Relaxed structures from a DFT study of CH2C(O)CHCHCHCH adsorbed on Ir(211)

They can include metastable forms and reference structures, such as a clean host or a free molecule. Learned potentials proposed many of the starting structures, and made any amorphous part.

A slab (C6H6Ir72O), relaxed in rev-vdW-DF2 with the first 36 atoms held:
85
Lattice="10.5678 0 0 -2.1136 10.3543 0 0 0 25" pbc="T T F"
Ir 9.511 0.863 6
Ir 7.397 2.589 6
Ir 5.284 4.314 6
Ir 3.17 6.04 6
Ir 1.057 7.766 6
Ir -1.057 9.492 6
Ir 3.523 0 6.788
Ir 1.409 1.726 6.788
Ir -0.705 3.451 6.788
Ir 7.75 5.177 6.788
Ir 5.636 6.903 6.788
Ir 3.523 8.629 6.788
Ir 5.988 0.863 7.575
Ir 3.875 2.589 7.575
Ir 1.761 4.314 7.575
Ir -0.352 6.04 7.575
Ir 8.102 7.766 7.575
Ir 5.988 9.492 7.575
Ir 0 0 8.363
Ir 8.454 1.726 8.363
Ir 6.341 3.451 8.363
Ir 4.227 5.177 8.363
Ir 2.114 6.903 8.363
Ir 0 8.629 8.363
Ir 2.466 0.863 9.151
Ir 0.352 2.589 9.151
Ir 8.806 4.314 9.151
Ir 6.693 6.04 9.151
Ir 4.579 7.766 9.151
Ir 2.466 9.492 9.151
Ir 7.045 0 9.938
Ir 4.932 1.726 9.938
Ir 2.818 3.451 9.938
Ir 0.705 5.177 9.938
Ir -1.409 6.903 9.938
Ir 7.045 8.629 9.938
Ir 9.493 0.85 10.728
Ir 7.385 2.57 10.716
Ir 5.274 4.288 10.704
Ir 3.155 6.024 10.704
Ir 1.033 7.751 10.709
Ir -1.073 9.476 10.71
Ir 1.383 1.699 11.46
Ir 9.845 3.434 11.463
Ir 7.731 5.161 11.457
Ir 5.601 6.893 11.491
Ir 3.511 8.599 11.488
Ir 1.397 10.337 11.456
Ir 8.101 7.782 12.242
Ir 6.018 0.858 12.271
Ir 3.873 2.602 12.282
Ir 1.766 4.319 12.264
Ir -0.348 6.05 12.271
Ir 5.987 9.475 12.283
Ir 4.241 5.162 13.041
Ir 10.565 0 13.135
Ir 8.465 1.741 13.141
Ir 6.352 3.462 13.141
Ir 2.086 6.911 13.069
Ir -0.016 8.651 13.141
Ir 2.454 0.87 13.784
Ir 0.363 2.608 13.788
Ir 8.798 4.319 13.789
Ir 6.701 6.034 13.774
Ir 2.407 9.505 13.754
Ir 4.491 7.688 13.972
Ir 4.884 1.66 14.5
Ir 0.661 5.165 14.536
Ir 9.083 6.864 14.498
Ir 7.003 0.004 14.566
Ir 2.815 3.405 14.563
Ir 7.029 8.556 14.594
C 4.179 6.835 16.011
O 3.562 4.571 16.109
C 3.134 5.797 16.091
C 3.888 8.238 16.079
C 6.153 9.465 16.147
C 1.698 6.035 16.189
H 2.826 8.495 16.186
H 5.165 6.471 16.316
H 1.401 7.075 16.357
C 4.774 9.337 16.502
H 6.765 10.156 16.743
H 1.269 5.362 16.956
H 4.374 9.966 17.307

A slab (C6H6Ir72O), relaxed in rev-vdW-DF2 with the first 36 atoms held:
85
Lattice="10.5678 0 0 -2.1136 10.3543 0 0 0 25" pbc="T T F"
Ir 9.511 0.863 6
Ir 7.397 2.589 6
Ir 5.284 4.314 6
Ir 3.17 6.04 6
Ir 1.057 7.766 6
Ir -1.057 9.492 6
Ir 3.523 0 6.788
Ir 1.409 1.726 6.788
Ir -0.705 3.451 6.788
Ir 7.75 5.177 6.788
Ir 5.636 6.903 6.788
Ir 3.523 8.629 6.788
Ir 5.988 0.863 7.575
Ir 3.875 2.589 7.575
Ir 1.761 4.314 7.575
Ir -0.352 6.04 7.575
Ir 8.102 7.766 7.575
Ir 5.988 9.492 7.575
Ir 0 0 8.363
Ir 8.454 1.726 8.363
Ir 6.341 3.451 8.363
Ir 4.227 5.177 8.363
Ir 2.114 6.903 8.363
Ir 0 8.629 8.363
Ir 2.466 0.863 9.151
Ir 0.352 2.589 9.151
Ir 8.806 4.314 9.151
Ir 6.693 6.04 9.151
Ir 4.579 7.766 9.151
Ir 2.466 9.492 9.151
Ir 7.045 0 9.938
Ir 4.932 1.726 9.938
Ir 2.818 3.451 9.938
Ir 0.705 5.177 9.938
Ir -1.409 6.903 9.938
Ir 7.045 8.629 9.938
Ir 9.502 0.842 10.716
Ir 7.387 2.563 10.705
Ir 5.27 4.297 10.702
Ir 3.153 6.022 10.716
Ir 1.039 7.749 10.72
Ir -1.067 9.476 10.72
Ir 1.394 1.706 11.465
Ir 9.851 3.43 11.461
Ir 7.721 5.159 11.482
Ir 5.628 6.878 11.478
Ir 3.5 8.603 11.462
Ir 1.39 10.336 11.455
Ir 5.975 0.878 12.28
Ir 3.87 2.594 12.268
Ir 1.767 4.327 12.28
Ir -0.344 6.053 12.259
Ir 8.102 7.746 12.263
Ir 5.997 9.5 12.252
Ir 6.359 3.436 13.048
Ir 0.013 0.002 13.149
Ir 8.464 1.724 13.136
Ir 4.22 5.184 13.061
Ir 2.105 6.904 13.15
Ir 0.006 8.628 13.148
Ir 2.484 0.843 13.781
Ir 0.335 2.574 13.781
Ir 8.813 4.308 13.774
Ir 4.578 7.758 13.773
Ir 2.465 9.495 13.787
Ir 6.645 5.973 13.933
Ir 2.802 3.438 14.54
Ir 9.097 6.85 14.497
Ir 6.985 8.57 14.502
Ir 4.899 10.269 14.502
Ir 4.934 1.684 14.559
Ir 0.634 5.113 14.588
C 5.213 4.183 16.044
C 6.207 5.256 15.986
O 5.608 2.946 16.069
C 3.79 4.5 16.109
H 3.549 5.567 16.122
H 7.176 4.908 16.363
H 5.862 6.166 16.493
C 0.718 4.94 16.564
C 2.824 3.583 16.712
H -0.097 5.394 17.143
H 3.235 2.699 17.21
C 1.584 4.123 17.243
H 1.335 3.837 18.275

A slab (C6H6Ir72O), relaxed in rev-vdW-DF2 with the first 36 atoms held:
85
Lattice="10.5678 0 0 -2.1136 10.3543 0 0 0 25" pbc="T T F"
Ir 9.511 0.863 6
Ir 7.397 2.589 6
Ir 5.284 4.314 6
Ir 3.17 6.04 6
Ir 1.057 7.766 6
Ir -1.057 9.492 6
Ir 3.523 0 6.788
Ir 1.409 1.726 6.788
Ir -0.705 3.451 6.788
Ir 7.75 5.177 6.788
Ir 5.636 6.903 6.788
Ir 3.523 8.629 6.788
Ir 5.988 0.863 7.575
Ir 3.875 2.589 7.575
Ir 1.761 4.314 7.575
Ir -0.352 6.04 7.575
Ir 8.102 7.766 7.575
Ir 5.988 9.492 7.575
Ir 0 0 8.363
Ir 8.454 1.726 8.363
Ir 6.341 3.451 8.363
Ir 4.227 5.177 8.363
Ir 2.114 6.903 8.363
Ir 0 8.629 8.363
Ir 2.466 0.863 9.151
Ir 0.352 2.589 9.151
Ir 8.806 4.314 9.151
Ir 6.693 6.04 9.151
Ir 4.579 7.766 9.151
Ir 2.466 9.492 9.151
Ir 7.045 0 9.938
Ir 4.932 1.726 9.938
Ir 2.818 3.451 9.938
Ir 0.705 5.177 9.938
Ir -1.409 6.903 9.938
Ir 7.045 8.629 9.938
Ir 9.495 0.848 10.714
Ir 7.389 2.574 10.714
Ir 5.273 4.301 10.718
Ir 3.161 6.028 10.715
Ir 1.044 7.751 10.712
Ir -1.071 9.475 10.71
Ir 5.624 6.887 11.45
Ir 1.379 1.717 11.479
Ir 9.843 3.422 11.503
Ir 7.744 5.141 11.489
Ir 3.498 8.607 11.459
Ir 1.383 10.339 11.462
Ir 5.988 0.878 12.257
Ir 3.895 2.59 12.261
Ir 1.763 4.323 12.29
Ir -0.34 6.018 12.28
Ir 8.112 7.766 12.25
Ir 5.976 9.505 12.257
Ir 8.432 1.703 13.104
Ir 6.337 3.448 13.123
Ir 4.231 5.186 13.132
Ir 2.114 6.908 13.143
Ir 0.007 8.615 13.144
Ir 8.451 10.339 13.119
Ir 2.469 0.793 13.751
Ir 0.327 2.563 13.825
Ir 6.671 6.046 13.777
Ir 4.572 7.747 13.774
Ir 2.46 9.477 13.778
Ir 8.769 4.307 13.893
Ir 2.825 3.431 14.528
Ir 0.717 5.233 14.531
Ir 9.071 6.918 14.503
Ir 6.977 8.578 14.499
Ir 4.862 10.285 14.502
Ir 4.884 1.646 14.609
H 1.98 0.944 15.981
C 0.255 2.238 15.998
C 8.728 3.69 15.977
H 10.189 1.356 16.144
C 1.702 2.012 16.102
H 8.148 2.761 16.054
C 4.112 2.724 16.156
C -0.398 3.53 16.176
O 0.322 4.598 16.451
C 2.754 2.857 16.616
H 8.309 4.513 16.567
H 4.832 3.388 16.656
H 2.496 3.645 17.329
